Relaxed crystal structures

MgCd2S3 (Cmc21), relaxed in r2SCAN+rVV10:
{"group": "Cmc2_1", "cell": {"a": 12.286, "b": 7.095, "c": 6.648}, "sites": [["Mg", "4a", 0, 0.1646, 0], ["Cd", "8b", 0.1651, 0.3311, 0.5007], ["S", "4a", 0, 0.1558, 0.6328], ["S", "8b", 0.1618, 0.3291, 0.1183]]}

Mg2VN3 (Cmc21), relaxed in r2SCAN+rVV10:
{"group": "Cmc2_1", "cell": {"a": 9.847, "b": 5.79, "c": 5.014}, "sites": [["Mg", "8b", 0.165, 0.166, 0], ["V", "4a", 0, 0.3359, 0.4928], ["N", "4a", 0, 0.364, 0.1262], ["N", "8b", 0.1486, 0.1836, 0.5798]]}

MgZn2S3 (Cc), relaxed in r2SCAN+rVV10:
{"group": "Cc", "cell": {"a": 6.685, "b": 11.605, "c": 6.678, "beta": 109.34}, "sites": [["Zn", "4a", 0.0011, 0.0828, 0], ["Zn", "4a", 0, 0.2473, 0.5], ["Mg", "4a", -0.0005, 0.4142, -0.0001], ["S", "4a", 0.3694, 0.0889, 0.1159], ["S", "4a", 0.3707, 0.2569, 0.6287], ["S", "4a", 0.3854, 0.4176, 0.1293]]}
